Relaxed structures: P-3m1 PtS2(0001) on Cmc21 Ag2GeS3(100)

4 cells of PtS2(0001) on 1 of Ag2GeS3(100), with [1-100] along [001]; the film is strained by +4.4% and −1.7% in the plane and −1.9% along its normal. The learned potential PET-MAD placed the film on the substrate, for up to three pairs of terminations. DFT then relaxed up to 6 Å on each side of the interface, with the rest of the substrate held and the rest of the film rigid, and the same atoms of each slab alone.

The strained slab of P-3m1 PtS2(0001) alone (20 Pt and 40 S atoms), relaxed in r2SCAN+rVV10:
60
Lattice="6.4303 0 0 0 6.995 0 0 0 35.84" pbc="T T F"
S 5.712 1.171 6.73
S 2.499 2.92 6.731
S 5.713 4.668 6.731
S 2.498 6.417 6.731
Pt 3.605 1.17 7.942
Pt 0.39 2.919 7.941
Pt 3.605 4.668 7.941
Pt 0.389 6.417 7.941
S 1.497 1.171 9.132
S 4.713 2.92 9.132
S 1.498 4.669 9.132
S 4.713 6.418 9.132
S 5.882 1.173 11.722
S 2.667 2.922 11.722
S 5.882 4.671 11.722
S 2.667 6.42 11.722
Pt 3.766 1.175 12.923
Pt 0.551 2.924 12.923
Pt 3.766 4.673 12.923
Pt 0.551 6.421 12.923
S 1.651 1.175 14.123
S 4.867 2.924 14.123
S 1.651 4.673 14.123
S 4.867 6.421 14.123
S 5.882 1.173 16.721
S 2.667 2.922 16.721
S 5.882 4.671 16.721
S 2.667 6.42 16.721
Pt 3.766 1.175 17.922
Pt 0.551 2.924 17.922
Pt 3.766 4.673 17.922
Pt 0.551 6.421 17.922
S 1.651 1.175 19.122
S 4.867 2.924 19.122
S 1.651 4.673 19.122
S 4.867 6.421 19.122
S 5.882 1.173 21.719
S 2.667 2.922 21.719
S 5.882 4.671 21.719
S 2.667 6.42 21.719
Pt 3.766 1.175 22.921
Pt 0.551 2.924 22.921
Pt 3.766 4.673 22.921
Pt 0.551 6.421 22.921
S 1.651 1.175 24.121
S 4.867 2.924 24.121
S 1.651 4.673 24.121
S 4.867 6.421 24.121
S 6.035 1.173 26.707
S 2.82 2.922 26.707
S 6.035 4.671 26.707
S 2.82 6.419 26.707
Pt 3.929 1.173 27.898
Pt 0.714 2.921 27.898
Pt 3.929 4.67 27.898
Pt 0.714 6.419 27.898
S 1.819 1.173 29.11
S 5.035 2.922 29.11
S 1.819 4.671 29.11
S 5.035 6.419 29.11
